Relaxed structures from a DFT study of interstitial H in amorphous In-Ga-Zn oxide (In:Ga:Zn = 4:1:1)

They can include metastable forms and reference structures, such as a clean host or a free molecule. Learned potentials proposed many of the starting structures, and made any amorphous part.

A periodic cell (Ga12In48O102Zn12), relaxed in r2SCAN:
174
Lattice="13.1748 0 0 0 13.1748 0 0 0 13.1748" pbc="T T T"
In 1.147 4.095 0.06
O 1.956 10.655 0.088
In 8.91 4.792 0.19
O 10.221 3.084 0.41
Ga 1.368 6.925 0.534
Ga 11.405 10.069 0.513
In 4.568 4.696 0.587
O 12.71 8.7 0.602
O 1.946 2.148 0.681
In 5.574 12.438 0.673
O 9.653 9.85 0.762
Zn 9.67 1.182 0.918
O 2.524 5.408 0.965
O 9.97 6.637 1.042
Zn 0.717 11.952 1.048
Ga 6.708 2.263 1.193
O 4.053 8.64 1.174
Ga 3.068 10.15 1.542
O 7.496 8.214 1.604
O 7.469 11.938 1.719
O 12.305 10.933 1.874
In 11.53 2.876 2.001
O 5.488 3.43 1.98
O 4.419 11.28 2.067
O 11.178 0.872 2.203
O 8.326 1.973 2.217
O 8.151 4.935 2.207
O 4.849 6.108 2.227
O 1.461 7.677 2.164
O 5.756 0.801 2.336
O 0.133 3.765 2.383
Ga 0.256 9.14 2.376
In 5.592 8.145 2.549
In 8.458 10.259 2.46
In 1.348 1.966 2.702
O 1.659 10.375 2.748
O 0.773 13.126 2.679
In 8.813 6.875 2.791
In 2.925 6.559 3.133
In 7.9 0.189 3.211
In 6.269 4.864 3.283
In 11.637 12.362 3.281
O 3.203 2.461 3.437
Zn 8.96 3.593 3.447
O 6.525 9.788 3.588
O 9.571 11.927 3.632
Ga 4.607 1.303 3.678
O 9.324 8.738 3.752
O 12.622 8.582 3.915
O 10.802 3.273 4.006
In 5.271 11.395 4.022
O 6.805 6.895 4.108
O 4.106 7.997 4.205
In 1.66 12.016 4.25
O 1.781 5.427 4.436
O 9.866 6.009 4.387
O 3.754 12.866 4.351
In 12.699 4.253 4.639
O 0.747 2.535 4.723
O 7.629 4.076 4.771
O 6.764 12.635 4.781
O 4.75 4.744 4.906
O 12.711 11.551 4.949
In 11.085 7.532 4.95
In 2.878 3.701 5.051
In 7.603 8.69 5.072
O 5.351 2.015 5.188
O 8.785 1.044 5.388
Zn 9.086 12.144 5.549
In 0.233 9.528 5.637
O 2.15 10.401 5.568
In 5.207 6.622 5.72
O 12.394 5.914 5.849
O 1.637 0.192 5.937
Zn 8.616 5.568 5.87
Zn 6.105 3.711 5.955
O 8.114 10.489 6.026
O 4.77 10.971 6.148
In 10.145 2.418 6.158
In 3.618 9.06 6.22
In 6.788 0.949 6.33
Ga 0.513 1.63 6.332
O 11.417 8.956 6.401
O 5.915 8.52 6.55
O 12.019 0.777 6.618
O 12.049 3.255 6.625
In 1.506 6.13 6.632
O 8.778 7.667 6.559
In 3.52 12.697 6.603
O 3.437 7.008 6.706
O 1.859 4.014 6.785
O 6.744 5.684 6.99
O 0.804 8.028 6.967
O 10.218 11.685 7.128
In 12.261 11.984 7.109
O 9.472 4.265 7.197
In 9.589 9.588 7.33
In 6.479 10.781 7.396
O 4.998 0.569 7.636
O 6.58 2.767 7.61
In 11.671 4.956 7.792
O 0.235 10.446 7.829
O 7.421 12.731 7.838
In 7.206 7.608 8.048
O 9.798 1.351 8.197
O 0.857 1.718 8.238
In 12.405 8.319 8.357
O 3.244 9.337 8.369
O 2.569 12.177 8.371
Zn 4.769 2.372 8.465
In 7.668 4.342 8.516
O 0.594 5.61 8.593
O 7.765 9.604 8.625
Zn 9.225 12.499 8.589
In 11.868 1.624 8.7
Ga 1.876 10.494 8.711
O 11.109 6.639 8.783
In 1.366 3.657 8.925
O 10.775 9.435 9
O 3.404 3.464 9.062
O 5.621 11.383 9.311
Ga 6.077 13.172 9.253
O 8.105 6.26 9.403
O 12.156 3.539 9.505
O 12.444 12.892 9.488
In 1.348 0.02 9.636
O 5.8 7.896 9.695
Ga 3.957 8.258 9.66
Ga 9.08 1.741 9.848
O 3.195 6.636 9.894
O 5.96 4.469 10.074
O 5.189 1.378 10.204
O 0.274 8.326 10.184
O 7.667 0.656 10.322
O 8.422 3.361 10.257
In 9.873 6.536 10.435
O 9.593 11.881 10.421
In 1.181 6.508 10.509
O 1.646 10.991 10.521
In 3.865 4.701 10.643
In 6.364 9.954 10.643
O 10.683 1.498 10.782
In 10.016 9.846 10.799
In 6.507 6.292 10.945
O 1.934 1.355 11.049
O 1.722 4.551 11.126
O 4.239 9.409 11.206
In 6.515 2.665 11.317
O 8.117 9.124 11.35
In 11.306 3.356 11.501
In 11.403 12.71 11.455
Zn 3.825 1.348 11.731
Zn 3.282 11.183 11.714
O 10.554 5.188 11.845
O 10.551 7.997 11.772
In 0.638 9.581 11.836
O 11.803 10.599 11.935
In 8.093 12.596 12.035
O 4.394 3.241 12.186
O 4.802 6.183 12.225
O 8.09 6.34 12.18
O 1.965 7.835 12.243
O 6.51 11.348 12.216
O 3.928 12.773 12.539
Ga 0.903 1.315 12.574
Zn 3.943 7.941 12.552
O 12.843 2.721 12.683
O 13.158 12.947 12.679
O 6.731 0.991 12.964
O 7.189 3.615 13.042
O 0.023 5.916 12.965
O 9.883 12.906 12.952
Zn 11.519 6.797 13.078
In 8.715 8.128 13.083

A periodic cell (Ga12HIn48O102Zn12, charge +1), relaxed in r2SCAN:
175
Lattice="13.1748 0 0 0 13.1748 0 0 0 13.1748" pbc="T T T"
O 1.896 10.65 0.104
In 1.071 4.101 0.176
In 8.9 4.816 0.212
O 10.206 3.099 0.435
Ga 11.366 10.066 0.511
In 4.557 4.727 0.629
Ga 1.374 6.946 0.566
O 12.646 8.672 0.637
In 5.558 12.481 0.642
O 1.921 2.137 0.687
O 9.594 9.888 0.735
Zn 9.69 1.205 0.903
O 2.505 5.419 1.011
Zn 0.684 11.948 1.026
O 9.948 6.681 1.054
Ga 6.697 2.264 1.229
O 3.893 8.497 1.284
Ga 3.029 10.107 1.535
O 7.468 8.25 1.645
O 12.28 10.918 1.88
O 4.408 11.236 1.944
In 11.529 2.894 2.03
O 5.498 3.464 2.011
O 7.237 11.863 2.107
O 11.174 0.893 2.216
O 8.333 1.984 2.234
O 8.159 4.968 2.235
O 5.711 0.837 2.312
O 0.131 3.839 2.295
O 4.817 6.102 2.315
O 1.305 7.557 2.259
Ga 0.217 9.133 2.398
In 8.462 10.243 2.486
In 5.542 8.126 2.562
In 1.291 1.952 2.692
O 0.749 13.081 2.665
In 8.818 6.904 2.819
O 1.651 10.318 2.78
In 2.867 6.512 3.153
In 8.044 0.245 3.308
In 6.29 4.883 3.314
In 11.717 12.399 3.296
O 3.155 2.443 3.388
Zn 8.96 3.604 3.441
Ga 4.569 1.3 3.657
O 6.376 9.703 3.693
O 9.642 11.955 3.658
O 9.309 8.765 3.776
In 5.455 11.547 3.773
O 10.78 3.307 4.016
O 12.601 8.614 3.975
O 6.803 6.901 4.14
In 1.71 12.055 4.249
O 3.799 12.814 4.264
O 9.874 6.024 4.422
O 4.012 7.882 4.396
O 0.448 2.368 4.569
O 1.944 5.323 4.599
In 12.681 4.198 4.673
O 7.641 4.041 4.789
O 6.751 12.798 4.803
O 4.816 4.75 4.963
In 11.142 7.482 4.997
O 12.773 11.578 5
In 3.1 3.531 5.117
In 7.591 8.712 5.098
O 5.119 2.057 5.272
O 8.825 1.061 5.422
In 0.254 9.572 5.641
O 2.167 10.424 5.564
Zn 9.182 12.169 5.583
In 5.22 6.609 5.779
O 1.789 0.354 5.875
Zn 8.629 5.559 5.893
O 12.499 5.891 5.876
Zn 6.151 3.722 5.996
In 3.837 9.29 6.018
O 8.14 10.539 6.011
In 10.174 2.437 6.189
O 4.887 11.115 6.163
In 6.777 1.006 6.368
Ga 0.657 1.786 6.375
O 11.52 8.862 6.488
O 8.8 7.713 6.564
O 5.865 8.524 6.569
In 3.591 12.782 6.583
O 12.162 0.799 6.694
O 12.052 3.271 6.659
O 1.75 3.53 6.665
In 1.556 5.817 6.68
O 6.807 5.709 7.003
O 0.937 7.888 6.965
O 3.57 6.686 7.113
O 10.302 11.678 7.141
O 9.494 4.284 7.232
In 12.359 12.008 7.186
In 9.621 9.609 7.311
H 1.715 8.275 7.428
In 6.543 10.863 7.446
O 6.604 2.794 7.638
O 5.027 0.623 7.694
O 0.302 10.348 7.821
In 11.708 4.917 7.872
O 7.459 12.792 7.869
In 7.249 7.65 8.073
O 3.106 9.125 8.124
O 9.837 1.35 8.196
O 2.585 12.148 8.32
O 0.887 1.642 8.374
In 12.365 8.346 8.442
Zn 4.756 2.422 8.508
In 7.693 4.378 8.556
O 0.679 5.443 8.586
O 7.804 9.626 8.605
Zn 9.272 12.518 8.572
In 11.914 1.57 8.732
Ga 1.983 10.461 8.712
Ga 3.91 7.535 8.765
O 11.188 6.606 8.872
O 3.402 3.587 8.998
O 10.733 9.451 9.033
In 1.347 3.496 9.213
Ga 6.084 0.059 9.287
O 8.116 6.3 9.43
O 5.663 11.44 9.361
O 5.627 7.75 9.494
O 12.458 12.797 9.49
O 12.159 3.497 9.568
In 1.383 13.115 9.69
Ga 9.113 1.786 9.826
O 3.111 6.547 10.023
O 5.986 4.477 10.101
O 5.182 1.438 10.24
O 0.307 8.274 10.177
O 7.661 0.765 10.329
O 8.511 3.417 10.277
O 9.561 11.892 10.421
In 9.866 6.519 10.481
O 1.694 10.962 10.502
In 1.117 6.434 10.644
In 3.873 4.672 10.699
O 10.687 1.461 10.792
In 9.872 9.842 10.796
In 6.209 10.01 10.777
In 6.463 6.362 10.931
O 1.918 1.409 11.019
O 1.703 4.463 11.207
In 6.547 2.697 11.341
O 7.965 9.039 11.307
In 11.251 3.337 11.542
O 4.34 9.59 11.531
In 11.406 12.669 11.46
Zn 3.804 1.407 11.766
O 10.475 8.033 11.784
In 0.635 9.582 11.819
Zn 3.297 11.197 11.817
O 10.564 5.202 11.897
O 11.782 10.568 11.928
In 8.126 12.683 11.984
O 4.41 3.26 12.234
O 8.04 6.333 12.198
O 4.796 6.195 12.258
O 1.94 7.865 12.28
O 6.633 11.382 12.335
Zn 3.929 7.981 12.469
O 3.906 12.845 12.542
Ga 0.89 1.339 12.557
O 0.013 12.938 12.624
O 12.809 2.713 12.701
O 0.043 5.973 12.87
O 6.777 0.988 13.002
O 9.892 12.89 12.983
O 7.206 3.603 13.079
Zn 11.518 6.859 13.116
In 8.641 8.136 13.089

A periodic cell (Ga12HIn48O102Zn12, charge +1), relaxed in HSE06:
175
Lattice="13.1748 0 0 0 13.1748 0 0 0 13.1748" pbc="T T T"
O 1.883 10.649 0.089
In 1.064 4.081 0.198
In 8.912 4.839 0.214
O 10.253 3.14 0.487
Ga 11.371 10.078 0.52
In 4.534 4.749 0.627
Ga 1.37 6.921 0.562
In 5.534 12.534 0.596
O 1.921 2.109 0.677
O 12.634 8.676 0.655
O 9.601 9.889 0.723
Zn 9.749 1.232 0.916
O 2.499 5.407 0.99
O 9.94 6.704 1.043
Zn 0.669 11.948 1.022
Ga 6.706 2.268 1.222
O 3.901 8.513 1.292
Ga 3.036 10.12 1.506
O 7.455 8.277 1.62
O 12.277 10.921 1.895
O 4.406 11.27 1.867
O 5.529 3.51 1.976
In 11.535 2.918 2.095
O 7.245 11.874 2.141
O 11.224 0.911 2.232
O 8.332 1.971 2.239
O 0.175 3.77 2.25
O 8.165 5.017 2.228
O 1.314 7.551 2.245
O 5.682 0.85 2.284
O 4.796 6.118 2.317
Ga 0.23 9.124 2.398
In 8.439 10.24 2.438
In 5.547 8.122 2.553
In 1.285 1.926 2.683
O 0.776 13.058 2.679
In 8.832 6.947 2.817
O 1.666 10.306 2.761
In 2.873 6.562 3.17
In 8.075 0.254 3.334
In 6.298 4.921 3.295
In 11.741 12.412 3.312
O 3.137 2.4 3.399
Zn 8.931 3.616 3.407
Ga 4.556 1.263 3.662
O 9.234 8.82 3.743
O 6.298 9.699 3.704
In 5.501 11.576 3.657
O 9.675 12.019 3.691
O 10.745 3.348 4.019
O 12.643 8.585 3.989
O 6.799 6.918 4.124
In 1.745 12.019 4.235
O 3.839 12.755 4.243
O 9.883 6.09 4.425
O 4.009 7.888 4.421
O 0.371 2.275 4.563
O 2.029 5.37 4.625
In 12.597 4.046 4.836
O 7.658 4.087 4.778
O 6.743 12.799 4.78
O 4.846 4.75 4.943
In 11.267 7.392 5.018
O 12.793 11.554 5
In 3.124 3.566 5.063
In 7.558 8.741 5.086
O 5.125 2.047 5.252
O 8.762 1.097 5.453
O 2.173 10.395 5.552
Zn 9.175 12.169 5.601
In 0.264 9.56 5.652
O 1.891 0.329 5.826
In 5.199 6.606 5.779
Zn 8.597 5.642 5.896
O 12.531 5.803 5.907
Zn 6.173 3.713 5.959
In 3.865 9.312 6.01
O 8.136 10.538 6.022
In 9.943 2.548 6.279
O 4.893 11.109 6.262
In 6.724 0.98 6.36
Ga 0.763 1.699 6.362
O 11.523 8.811 6.485
O 1.724 3.483 6.559
O 8.743 7.723 6.554
O 5.847 8.512 6.562
In 3.62 12.741 6.61
O 12.293 0.745 6.717
O 11.868 3.226 6.745
In 1.585 5.787 6.687
O 6.762 5.734 7.012
O 0.925 7.855 6.971
O 3.572 6.631 7.133
O 10.302 11.662 7.155
In 12.349 11.971 7.179
O 9.387 4.347 7.261
In 9.615 9.58 7.288
H 1.707 8.245 7.416
In 6.563 10.864 7.483
O 6.582 2.801 7.613
O 5.02 0.618 7.714
O 0.288 10.326 7.818
In 11.767 4.897 7.947
O 7.46 12.796 7.852
In 7.222 7.66 8.072
O 3.083 9.099 8.105
O 9.848 1.359 8.203
O 2.546 12.134 8.31
O 0.93 1.655 8.374
In 12.358 8.335 8.45
Zn 4.758 2.435 8.511
In 7.616 4.41 8.556
O 0.703 5.385 8.58
O 7.819 9.614 8.589
Zn 9.268 12.512 8.59
In 11.934 1.583 8.66
Ga 1.975 10.442 8.7
Ga 3.906 7.521 8.753
O 11.203 6.583 8.888
O 3.384 3.583 9.011
O 10.713 9.414 9.017
Ga 6.117 0.076 9.295
In 1.348 3.46 9.303
O 8.1 6.321 9.436
O 5.716 11.459 9.406
O 5.612 7.735 9.485
O 12.453 12.838 9.508
O 12.182 3.464 9.589
In 1.365 13.113 9.671
Ga 9.111 1.791 9.829
O 3.104 6.555 10.027
O 5.963 4.519 10.106
O 5.237 1.476 10.235
O 8.423 3.393 10.235
O 0.286 8.248 10.188
O 7.701 0.709 10.31
O 9.589 11.877 10.437
In 9.85 6.513 10.468
O 1.68 10.938 10.484
In 3.873 4.691 10.693
In 1.13 6.436 10.655
O 10.653 1.481 10.816
In 9.884 9.838 10.785
In 6.219 10.063 10.85
In 6.453 6.39 10.936
O 1.923 1.396 10.994
O 1.711 4.48 11.222
In 6.549 2.746 11.343
O 7.971 9.08 11.316
In 11.407 12.683 11.458
In 11.259 3.327 11.558
O 4.361 9.608 11.561
Zn 3.816 1.432 11.726
O 10.459 8.021 11.761
In 0.628 9.577 11.812
Zn 3.273 11.2 11.798
O 10.517 5.17 11.86
O 11.793 10.565 11.936
In 8.149 12.708 11.997
O 4.426 3.289 12.223
O 8.015 6.349 12.209
O 4.796 6.207 12.262
O 1.924 7.864 12.286
O 6.678 11.408 12.391
Ga 0.903 1.331 12.538
Zn 3.92 7.991 12.478
O 3.917 12.857 12.472
O 12.854 2.718 12.625
O 0.008 12.945 12.619
O 0.029 5.962 12.882
O 6.769 1.003 12.989
O 9.905 12.915 12.985
O 7.279 3.576 13.073
Zn 11.521 6.888 13.118
In 8.638 8.143 13.077

A periodic cell (Ga12HIn48O102Zn12, charge +1), relaxed in r2SCAN:
175
Lattice="13.1748 0 0 0 13.1748 0 0 0 13.1748" pbc="T T T"
O 1.932 10.643 0.133
In 1.087 4.121 0.16
In 8.852 4.841 0.172
O 10.199 3.152 0.366
Ga 11.397 10.044 0.488
In 4.576 4.736 0.609
Ga 1.348 6.972 0.558
O 12.721 8.689 0.598
O 1.893 2.167 0.683
O 9.635 9.877 0.741
In 5.602 12.431 0.701
Zn 9.646 1.243 0.871
O 2.502 5.446 1.005
O 9.948 6.646 1.045
Zn 0.707 11.974 0.997
Ga 6.673 2.255 1.223
O 3.913 8.501 1.305
Ga 3.05 10.118 1.578
O 7.517 8.298 1.689
O 12.308 10.922 1.848
O 7.425 11.926 1.873
In 11.514 2.901 1.964
O 5.474 3.463 2.014
O 4.46 11.193 2.046
O 11.171 0.895 2.141
O 8.319 1.978 2.221
O 8.144 4.961 2.232
O 1.315 7.582 2.249
O 5.72 0.831 2.322
O 0.103 3.868 2.264
O 4.862 6.127 2.279
Ga 0.226 9.164 2.389
In 8.481 10.254 2.48
In 5.592 8.173 2.58
O 0.751 13.097 2.638
In 1.294 1.971 2.685
In 8.829 6.885 2.81
O 1.671 10.319 2.818
In 2.921 6.577 3.108
In 11.699 12.407 3.244
In 7.999 0.206 3.268
In 6.285 4.882 3.311
O 3.147 2.458 3.435
Zn 8.935 3.584 3.42
Ga 4.577 1.314 3.665
O 6.495 9.775 3.67
O 9.644 11.943 3.665
O 9.358 8.747 3.792
O 12.579 8.645 3.943
O 10.754 3.271 3.957
In 5.32 11.456 3.978
O 6.822 6.92 4.148
In 1.668 12.073 4.242
O 3.753 12.864 4.309
O 9.897 6.024 4.417
O 4.066 7.946 4.351
O 0.401 2.37 4.521
In 12.61 4.202 4.6
O 1.99 5.408 4.591
O 7.644 4.064 4.79
O 6.729 12.743 4.771
O 4.828 4.785 4.999
In 11.064 7.591 4.967
O 12.741 11.585 4.966
In 3.082 3.61 5.131
In 7.639 8.723 5.111
O 5.199 2.074 5.242
O 8.81 1.004 5.412
In 0.261 9.569 5.625
O 2.155 10.495 5.607
Zn 9.204 12.129 5.59
O 12.454 5.892 5.824
In 5.285 6.658 5.764
O 1.684 0.297 5.911
Zn 8.639 5.546 5.872
Zn 6.168 3.721 6.007
In 3.674 9.177 6.12
O 8.163 10.53 6.053
O 4.821 11.038 6.134
In 10.202 2.33 6.161
In 6.758 0.971 6.341
Ga 0.627 1.8 6.332
In 1.426 6.097 6.526
O 11.473 8.95 6.481
O 12.042 3.265 6.558
O 1.712 3.464 6.641
O 8.842 7.686 6.579
O 5.949 8.55 6.591
In 3.515 12.731 6.603
O 12.095 0.832 6.679
O 0.921 8.042 6.906
O 6.828 5.71 7.044
O 3.619 6.998 7.03
In 12.383 12.044 7.123
O 9.501 4.27 7.228
O 10.326 11.642 7.205
In 9.621 9.597 7.382
In 6.495 10.805 7.428
O 6.625 2.776 7.641
O 4.999 0.592 7.657
In 11.59 4.869 7.735
O 7.428 12.759 7.842
O 0.249 10.411 7.9
In 7.295 7.629 8.097
O 9.828 1.347 8.195
In 12.498 8.356 8.344
O 3.334 9.364 8.28
O 0.858 1.627 8.37
O 2.546 12.168 8.351
Zn 4.782 2.39 8.486
O 1.014 5.549 8.533
In 7.702 4.372 8.584
O 7.78 9.626 8.632
Zn 9.234 12.531 8.557
Ga 4.003 7.728 8.743
Ga 1.955 10.467 8.732
In 11.91 1.578 8.761
O 11.572 6.49 8.899
In 1.384 3.532 8.999
O 3.453 3.601 8.954
H 2.496 6.041 9.012
O 10.555 8.922 9.135
Ga 6.078 0.023 9.264
O 5.641 11.412 9.34
O 12.19 3.566 9.465
O 8.195 6.308 9.503
O 5.669 7.744 9.546
O 12.453 12.82 9.521
O 3.053 6.482 9.728
In 1.367 13.123 9.723
Ga 9.107 1.756 9.837
O 5.992 4.468 10.107
O 5.186 1.405 10.224
O 0.277 8.293 10.208
O 7.675 0.699 10.318
O 8.472 3.37 10.29
In 10.071 6.782 10.257
O 9.603 11.885 10.388
O 1.708 10.969 10.539
In 3.875 4.583 10.721
In 0.988 6.435 10.714
In 6.238 9.974 10.736
O 10.72 1.53 10.764
In 9.922 9.879 10.823
O 1.974 1.386 11.045
In 6.484 6.327 10.958
O 1.723 4.511 11.163
In 6.552 2.646 11.345
O 8.016 9.056 11.306
In 11.238 3.453 11.465
O 4.364 9.542 11.515
In 11.412 12.713 11.46
O 10.444 5.304 11.749
Zn 3.841 1.331 11.798
O 10.489 8.062 11.848
In 0.663 9.592 11.836
Zn 3.345 11.166 11.819
O 11.798 10.595 11.913
In 8.105 12.642 12.011
O 4.66 6.145 12.144
O 1.968 7.821 12.242
O 4.412 3.206 12.255
O 6.591 11.363 12.289
Ga 0.877 1.385 12.528
O 7.713 6.385 12.521
Zn 3.949 7.983 12.523
O 12.814 2.785 12.606
O 3.931 12.792 12.617
O 0.014 12.978 12.623
O 0.024 5.985 12.827
O 9.888 12.946 12.931
O 6.758 0.984 12.985
O 7.176 3.592 13.075
Zn 11.468 6.8 13.071
In 8.639 8.145 13.092

A periodic cell (Ga12HIn48O102Zn12, charge +1), relaxed in HSE06:
175
Lattice="13.1748 0 0 0 13.1748 0 0 0 13.1748" pbc="T T T"
In 1.246 4.075 0.121
O 1.934 10.636 0.145
O 10.152 3.136 0.209
In 8.835 4.828 0.168
Ga 11.412 10.063 0.514
O 1.949 2.08 0.641
In 4.69 4.747 0.613
Ga 1.355 6.927 0.569
O 12.727 8.709 0.623
In 5.612 12.431 0.707
O 9.655 9.846 0.762
Zn 9.705 1.247 0.933
O 2.587 5.469 0.964
O 9.956 6.605 1.033
Zn 0.7 11.97 1.004
Ga 6.661 2.255 1.256
O 3.913 8.471 1.363
In 11.698 2.981 1.593
Ga 3.062 10.105 1.577
O 7.548 8.269 1.699
O 12.3 10.953 1.872
O 7.456 11.916 1.869
O 4.492 11.155 2.027
O 11.285 1.004 2.117
O 5.475 3.459 2.079
O 0.315 3.792 2.086
O 8.311 1.954 2.228
O 8.11 4.988 2.235
O 5.711 0.818 2.306
O 4.921 6.125 2.301
O 1.317 7.556 2.25
Ga 0.242 9.146 2.392
In 8.48 10.236 2.467
In 5.636 8.15 2.586
In 1.298 1.97 2.676
O 0.783 13.095 2.654
In 8.869 6.862 2.815
O 1.682 10.3 2.814
In 2.979 6.645 3.075
In 11.728 12.491 3.229
In 7.974 0.191 3.27
Zn 8.971 3.569 3.344
O 10.838 3.692 3.322
In 6.321 4.873 3.354
O 3.133 2.411 3.482
Ga 4.566 1.269 3.668
O 6.523 9.751 3.659
O 9.681 12.041 3.685
O 9.354 8.754 3.785
O 12.599 8.642 3.956
In 5.318 11.399 3.968
O 6.859 6.885 4.207
In 1.692 12.041 4.228
O 3.783 12.802 4.279
O 4.125 7.967 4.353
O 0.355 2.384 4.524
O 9.882 6.09 4.5
In 12.336 4.057 4.631
O 2.154 5.516 4.628
O 6.724 12.671 4.74
O 7.786 4.008 4.854
In 11.044 7.662 4.944
O 4.891 4.746 5.027
O 12.758 11.598 4.969
In 3.067 3.671 5.08
In 7.642 8.726 5.124
O 5.253 2.023 5.213
O 8.676 1.028 5.453
In 0.258 9.584 5.634
O 2.163 10.464 5.598
Zn 9.206 12.142 5.602
O 1.805 0.297 5.837
In 5.275 6.652 5.779
Zn 8.563 5.664 5.924
O 12.476 5.746 5.854
Zn 6.214 3.653 5.981
In 3.682 9.164 6.136
O 8.177 10.525 6.062
O 4.83 11.017 6.15
In 6.659 0.864 6.328
Ga 0.725 1.716 6.283
In 9.578 2.536 6.45
O 11.514 3.221 6.417
In 1.367 6.101 6.481
O 11.453 8.97 6.476
O 1.706 3.411 6.598
O 8.81 7.711 6.611
O 5.962 8.569 6.6
In 3.526 12.663 6.621
O 12.272 0.807 6.735
O 0.856 8.024 6.884
O 3.634 7.057 7.027
O 6.765 5.752 7.089
In 12.363 12.018 7.129
O 10.31 11.669 7.233
O 9.314 4.415 7.408
In 9.62 9.61 7.399
In 6.5 10.768 7.448
O 6.657 2.754 7.635
O 4.97 0.558 7.685
In 11.515 4.841 7.684
O 7.397 12.722 7.834
O 0.225 10.393 7.908
In 7.274 7.658 8.123
O 9.775 1.357 8.239
In 12.486 8.336 8.346
O 3.296 9.367 8.292
O 2.484 12.157 8.333
O 0.899 1.659 8.397
Zn 4.81 2.362 8.508
O 1.09 5.559 8.508
O 7.808 9.634 8.643
Zn 9.187 12.51 8.613
In 11.907 1.577 8.683
In 7.553 4.423 8.673
O 11.53 6.479 8.818
Ga 3.995 7.744 8.751
Ga 1.921 10.46 8.752
In 1.454 3.556 8.885
O 3.504 3.607 8.958
H 2.463 6.066 9.015
O 10.564 8.923 9.136
Ga 6.1 13.169 9.293
O 12.142 3.565 9.354
O 5.655 11.388 9.366
O 8.161 6.353 9.543
O 12.452 12.853 9.534
O 5.653 7.779 9.563
O 3.051 6.494 9.728
In 1.35 13.148 9.698
Ga 9.082 1.748 9.902
O 5.242 1.405 10.242
O 5.963 4.536 10.158
In 10.075 6.769 10.218
O 0.255 8.258 10.222
O 7.728 0.571 10.295
O 8.338 3.316 10.33
O 9.643 11.847 10.419
O 1.692 10.95 10.552
O 10.732 1.545 10.735
In 3.872 4.611 10.725
In 1.022 6.441 10.752
In 9.933 9.852 10.836
In 6.239 10.004 10.803
In 6.473 6.399 10.989
O 1.982 1.33 11.061
O 1.747 4.519 11.154
O 8.013 9.08 11.348
In 6.508 2.677 11.407
In 11.271 3.458 11.393
In 11.414 12.707 11.45
O 4.393 9.556 11.598
O 10.471 5.295 11.684
Zn 3.829 1.332 11.83
O 10.479 8.03 11.826
In 0.652 9.579 11.847
Zn 3.323 11.167 11.833
O 11.806 10.58 11.931
In 8.134 12.653 12.055
O 4.682 6.163 12.164
O 4.399 3.229 12.256
O 1.957 7.826 12.266
O 6.625 11.389 12.326
Ga 0.874 1.358 12.523
O 7.737 6.382 12.517
O 12.828 2.807 12.598
Zn 3.937 7.982 12.564
O 3.977 12.781 12.611
O 13.155 12.98 12.642
O 0.049 5.956 12.823
O 9.912 12.974 12.934
O 6.783 1.028 12.982
Zn 11.468 6.746 13.028
O 7.072 3.667 13.136
In 8.667 8.124 13.098
